Relaxed surfaces of Ni2As (P-62m)

Miller indices refer to the conventional cell with roughly a = 6.1 Å, c = 3.4 Å. A slab's termination, or an adsorbate's site, needn't be the most stable one. Unless it was free, the lattice is the bulk crystal's, which may come from another functional.

A (30-31) slab (21 As and 42 Ni atoms), relaxed in r2SCAN with the first 24 atoms held:
63
Lattice="6.0546 0 0 3.0273 11.6543 0 0 0 24.5839" pbc="T T F"
Ni 1.218 3.699 10.434
Ni 5.275 5.589 10.537
As 6.055 1.526 10.892
As 3.027 5.41 10.892
Ni 7.613 9.295 10.892
Ni 2.248 1.347 11.248
Ni 4.245 3.237 11.35
Ni 3.619 10.844 11.673
As 6.055 10.844 11.673
Ni 7.272 6.797 11.995
Ni 5.275 8.688 12.098
Ni 4.586 0.739 12.453
As 6.055 4.624 12.453
As 3.027 8.509 12.453
Ni 2.248 4.445 12.809
Ni 4.245 6.336 12.911
As 3.027 2.288 13.234
Ni 6.647 2.288 13.234
Ni 7.272 9.895 13.556
Ni 2.248 0.132 13.659
Ni 4.586 3.838 14.014
As 6.055 7.722 14.014
As 3.027 11.607 14.014
Ni 2.248 7.543 14.37
As 5.669 1.211 7.067
As 6.079 10.009 7.219
Ni 8.268 10.697 7.496
As 3.012 6.805 7.684
Ni 4.071 8.894 7.69
Ni 3.438 0.605 7.846
Ni 1.207 2.758 7.821
Ni 5.219 6.693 8.223
As 5.981 4.55 8.375
Ni 7.527 8.474 8.381
Ni 3.618 4.596 8.774
Ni 1.017 0.492 8.887
Ni 5.116 2.446 9
As 2.876 2.325 9.238
Ni 7.549 6.073 9.299
As 3.141 10.018 9.408
Ni 5.495 10.039 9.528
Ni 4.502 0.036 9.991
As 6.053 7.747 10.057
Ni 3.615 7.696 10.164
Ni 3.908 9.499 14.301
Ni 6.626 5.515 14.62
Ni 4.493 1.471 14.898
As 3.059 5.461 14.87
Ni 2.064 3.337 15.092
Ni 1.081 1.122 15.714
Ni 4.604 7.418 15.688
Ni 7.813 10.779 15.78
As 5.86 3.088 15.906
Ni 6.886 8.501 16.113
Ni 5.241 10.237 16.084
Ni 4.74 5.063 16.473
As 3.107 9.001 16.524
As 3.148 0.551 16.622
Ni 3.634 2.827 16.822
Ni 2.519 6.593 16.821
Ni 7.185 4.595 17.012
As 6.212 6.683 17.356
As 3.126 4.686 18.101

A (21-31) slab (18 As and 36 Ni atoms), relaxed in r2SCAN with the first 21 atoms held:
54
Lattice="6.9782 0 0 0.8231 9.1721 0 0 0 24.374" pbc="T T F"
Ni 2.742 5.121 10.432
Ni 7.094 6.942 10.451
As 2.548 7.645 10.501
As 6.939 1.942 10.787
Ni 7.125 4.266 10.762
As 5.175 5.411 11.074
Ni 2.175 2.541 11.205
Ni 5.4 0.253 11.256
Ni 4.826 2.935 11.48
Ni 1.017 0.24 12.172
As 3.45 0.943 12.221
Ni 4.467 7.591 12.153
As 1.686 4.412 12.508
Ni 1.872 6.736 12.483
As 6.899 7.881 12.795
Ni 3.9 5.011 12.926
Ni 7.125 2.723 12.977
Ni 6.551 5.405 13.2
Ni 5.369 0.888 13.873
Ni 2.742 2.709 13.893
As 5.175 3.413 13.942
As 4.112 6.057 7.321
Ni 7.646 8.559 7.315
As 1.643 0.732 7.523
Ni 4.06 8.31 7.618
Ni 6.286 6.613 7.914
Ni 2.727 4.442 7.962
Ni 1.986 6.797 8.395
As 0.573 4.859 8.49
Ni 1.138 2.57 8.849
As 5.995 8.707 8.846
Ni 5.172 4.48 8.871
Ni 5.472 1.804 9.076
As 3.494 2.857 9.304
Ni 0.472 0.099 9.528
Ni 4.504 6.985 9.626
Ni 3.102 0.511 9.744
Ni 2.871 0.03 14.174
As 3.358 6.859 14.301
As 0.867 1.194 14.486
Ni 5.585 7.421 14.616
Ni 1.773 5.16 14.734
Ni 1.363 7.983 14.754
Ni 4.402 5.094 15.448
Ni 7.154 3.357 15.539
Ni 4.521 2.491 15.843
As 6.68 5.664 15.836
As 4.446 0.247 16.125
Ni 6.599 0.988 16.32
As 2.563 3.622 16.307
Ni 3.64 7.855 16.331
Ni 2.262 1.28 16.358
Ni 6.751 7.757 16.733
As 1.785 8.613 17.333

A (20-21) slab (30 As and 60 Ni atoms), relaxed in r2SCAN with the first 28 atoms held:
90
Lattice="9.2089 0 0 -3.9808 11.4363 0 0 0 24.4383" pbc="T T F"
Ni 8.136 1.543 10.536
As 0.624 3.423 10.476
Ni 6.146 7.261 10.536
As -1.367 9.141 10.476
Ni 5.741 0.348 11.173
Ni 3.75 6.066 11.173
Ni 1.13 5.515 11.81
Ni -0.86 11.233 11.81
As 0.624 0.217 11.871
As -1.367 5.935 11.871
As 6.535 2.275 12.219
Ni -0.854 3.733 12.188
Ni 5.735 4.575 12.219
As 4.545 7.993 12.219
Ni -2.845 9.451 12.188
Ni 3.744 10.293 12.219
Ni 4.203 2.288 12.25
Ni 2.213 8.006 12.25
Ni 1.542 2.453 12.628
As 3.238 4.332 12.568
Ni -0.449 8.171 12.628
As 1.247 10.051 12.568
Ni 8.355 1.258 13.265
Ni 6.364 6.976 13.265
Ni 5.735 0.707 13.902
Ni 3.744 6.425 13.902
As 3.238 1.127 13.962
As 1.247 6.845 13.962
Ni 5.455 9.931 7.549
As 2.586 4.126 7.611
As 0.695 9.934 7.645
As 4.641 7.878 7.701
As 1.142 0.539 7.843
As -0.866 6.294 7.901
Ni 2.967 9.587 7.89
As 6.995 2.532 8.028
Ni 4.865 3.719 8.027
Ni 8.073 0.517 8.099
Ni 2.911 1.969 8.101
Ni 6.085 6.16 8.14
Ni 0.961 7.736 8.124
Ni 0.198 2.662 8.36
Ni -2.024 8.34 8.448
Ni 5.534 0.469 8.609
Ni 3.512 6.03 8.621
Ni 1.01 5.173 8.944
Ni -0.982 10.861 8.935
Ni -1.491 4.478 9.407
As 3.313 10.722 9.829
As 5.32 4.994 9.878
Ni -3.465 10.407 9.852
As 3.917 1.341 10.046
Ni 3.886 8.437 9.986
Ni 5.829 2.735 10.085
Ni -0.426 7.033 10.15
As 1.928 7.063 10.067
Ni 1.135 9.388 10.147
Ni 1.597 1.347 10.173
Ni 3.092 3.66 10.169
Ni 1.849 4.597 14.302
Ni -0.843 5.49 14.307
Ni -0.237 10.326 14.259
Ni -2.802 11.215 14.285
Ni 6.823 3.106 14.357
As 0.007 3.162 14.358
As -2.062 8.882 14.389
Ni 2.136 9.271 14.53
Ni 4.765 8.679 14.554
As 3.901 10.885 14.587
As 5.698 5.217 14.685
Ni -0.154 7.973 15.437
Ni 1.963 2.283 15.511
Ni 4.428 3.39 15.479
Ni 6.618 7.05 15.845
Ni 8.524 1.482 15.851
Ni 4.155 0.755 16.04
Ni 4.134 6.097 16.237
Ni 1.602 6.302 16.194
Ni -1.619 10.013 16.344
Ni 2.529 11.247 16.327
As 6.157 2.076 16.429
Ni 0.312 4.096 16.369
Ni 6.96 4.369 16.409
As 0.746 9.857 16.539
Ni 4.916 10.339 16.54
Ni 2.725 8.375 16.579
As 2.654 4.295 16.685
As 1.294 0.526 16.821
As -0.69 6.1 16.834
As 4.927 8.117 17.058

A (20-21) slab (30 As and 60 Ni atoms), relaxed in r2SCAN with the first 28 atoms held:
90
Lattice="6.0546 0 0 0 17.3942 0 0 0 24.4383" pbc="T T F"
As 3.027 1.714 10.476
Ni 1.218 8.191 10.536
As 0 10.411 10.476
Ni 4.245 16.888 10.536
Ni 1.559 5.536 11.173
Ni 4.586 14.233 11.173
Ni 1.218 2.88 11.81
Ni 4.245 11.577 11.81
As 0 0.66 11.871
As 3.027 9.357 11.871
Ni 2.248 0.42 12.188
As 0 6.92 12.219
Ni 3.619 6.92 12.219
Ni 5.275 9.118 12.188
Ni 0.592 15.617 12.219
As 3.027 15.617 12.219
Ni 5.275 4.722 12.25
Ni 2.248 13.419 12.25
Ni 4.245 2.262 12.628
As 3.027 4.482 12.568
Ni 1.218 10.959 12.628
As 0 13.179 12.568
Ni 1.559 8.304 13.265
Ni 4.586 17.001 13.265
Ni 1.218 5.648 13.902
Ni 4.245 14.345 13.902
As 0 3.428 13.962
As 3.027 12.125 13.962
Ni 1.442 17.218 7.522
As 2.957 3.946 7.649
As 6.048 12.545 7.616
As 5.794 1.299 7.818
As 3.113 15.77 7.785
As 2.972 9.965 7.864
Ni 1.024 14.637 7.896
Ni 4.084 5.946 7.996
As 6.018 7.447 8.026
Ni 5.122 3.488 8.105
Ni 2.14 12.123 8.116
Ni 5.244 16.463 8.09
Ni 2.221 7.848 8.158
Ni 3.535 0.824 8.437
Ni 0.629 9.779 8.365
Ni 1.413 5.419 8.624
Ni 4.474 14.003 8.607
Ni 1.511 2.624 8.901
Ni 4.565 11.369 8.945
Ni 4.429 8.762 9.389
As 0.054 15.338 9.847
Ni 1.137 0.11 9.865
As 3.069 6.688 9.872
Ni 2.383 15.117 10.012
Ni 5.304 1.929 10.129
As 0.035 4.128 10.057
Ni 5.388 6.389 10.068
As 3.05 12.826 10.074
Ni 0.594 12.852 10.137
Ni 3.619 4.138 10.17
Ni 2.319 10.607 10.158
Ni 0.592 1.005 14.268
Ni 2.277 3.214 14.309
Ni 3.621 9.684 14.301
Ni 5.346 11.929 14.28
As 3.063 1.014 14.381
Ni 5.41 7.419 14.426
As 0.023 9.71 14.365
Ni 2.36 16.148 14.37
Ni 4.164 5.033 14.573
As 3.081 7.199 14.591
As 0.042 15.849 14.566
Ni 1.402 13.775 15.049
Ni 4.539 2.519 15.538
Ni 1.538 11.167 15.493
Ni 1.447 8.534 15.831
Ni 4.441 17.117 15.814
Ni 0.508 4.318 16.002
Ni 3.656 12.758 16.073
Ni 2.094 1.654 16.333
Ni 2.217 6.074 16.348
Ni 5.167 10.413 16.323
Ni 5.248 14.688 16.28
As 2.99 15.089 16.413
Ni 1.057 16.591 16.442
Ni 4.051 7.899 16.543
As 2.766 3.843 16.621
As 6 12.571 16.574
As 0.085 6.767 16.654
As 5.984 1.197 16.79
As 3.021 9.991 16.822
Ni 4.469 5.319 16.917
